Relaxed surfaces of NaIrSe2 (Fd-3m)

Miller indices refer to the conventional cell with roughly a = 10.8 Å. A slab's termination, or an adsorbate's site, needn't be the most stable one. Unless it was free, the lattice is the bulk crystal's, which may come from another functional.

A (100) slab (8 Ir, 8 Na and 16 Se atoms), relaxed in r2SCAN+rVV10:
32
Lattice="7.6468 0 0 0 7.6468 0 0 0 23.3188" pbc="T T F"
Se 5.735 1.582 7.399
Se 5.735 6.065 7.399
Na 3.887 3.823 7.457
Na 7.583 3.823 7.457
Ir -0.001 0 7.74
Ir 3.824 0 7.74
Se 1.912 1.632 7.791
Se 1.912 6.015 7.791
Se 0.315 0 10.121
Se 3.508 0 10.121
Na 5.735 1.934 10.195
Na 5.735 5.713 10.195
Ir 1.912 1.887 10.336
Ir 1.912 5.76 10.336
Se 0.282 3.823 10.475
Se 3.542 3.823 10.475
Se 1.912 2.193 12.844
Se 1.912 5.453 12.844
Ir 3.848 3.823 12.983
Ir 7.622 3.823 12.983
Na 0.022 0 13.124
Na 3.801 0 13.124
Se 5.735 2.227 13.198
Se 5.735 5.42 13.198
Se 4.103 3.823 15.527
Se 7.367 3.823 15.527
Ir 5.735 1.911 15.579
Ir 5.735 5.736 15.579
Se 4.153 0 15.92
Se 7.317 0 15.92
Na 1.912 1.848 15.862
Na 1.912 5.799 15.862
